Relaxed crystal structures

GaAl3O6 (R-3), relaxed in r2SCAN+rVV10:
{"group": "R-3", "cell": {"a": 4.809, "c": 26.179}, "sites": [["Ga", "6c", 0, 0, 0.0721], ["Al", "6c", 0, 0, 0.1752], ["Al", "6c", 0, 0, 0.3245], ["Al", "6c", 0, 0, 0.4272], ["O", "18f", 0.0011, 0.3114, 0.1259], ["O", "18f", 0.0115, 0.7051, 0.3746]]}

Ga3AlO6 (P-1), relaxed in r2SCAN+rVV10:
{"group": "P-1", "cell": {"a": 5.989, "b": 6.222, "c": 6.485, "alpha": 71.32, "beta": 62.52, "gamma": 76.04}, "sites": [["Ga", "2i", 0.0763, 0.3189, 0.1893], ["Ga", "2i", 0.1055, 0.1793, 0.7046], ["Ga", "2i", 0.4011, 0.8142, 0.2961], ["Al", "2i", 0.4207, 0.6804, 0.8207], ["O", "2i", 0.062, 0.6558, 0.0604], ["O", "2i", 0.1291, 0.9929, 0.2486], ["O", "2i", 0.233, 0.3309, 0.3884], ["O", "2i", 0.2857, 0.6687, 0.6146], ["O", "2i", 0.3711, 0.9979, 0.7626], ["O", "2i", 0.4493, 0.3514, 0.9375]]}

Ga2Al4O9 (P-3c1), relaxed in r2SCAN+rVV10:
{"group": "P-3c1", "cell": {"a": 4.827, "c": 13.125}, "sites": [["Ga", "4c", 0, 0, 0.1448], ["Al", "4d", "1/3", "2/3", 0.0181], ["Al", "4d", "1/3", "2/3", 0.3141], ["O", "6f", 0.3159, 0, 0.25], ["O", "12g", 0.0275, 0.3713, 0.918]]}
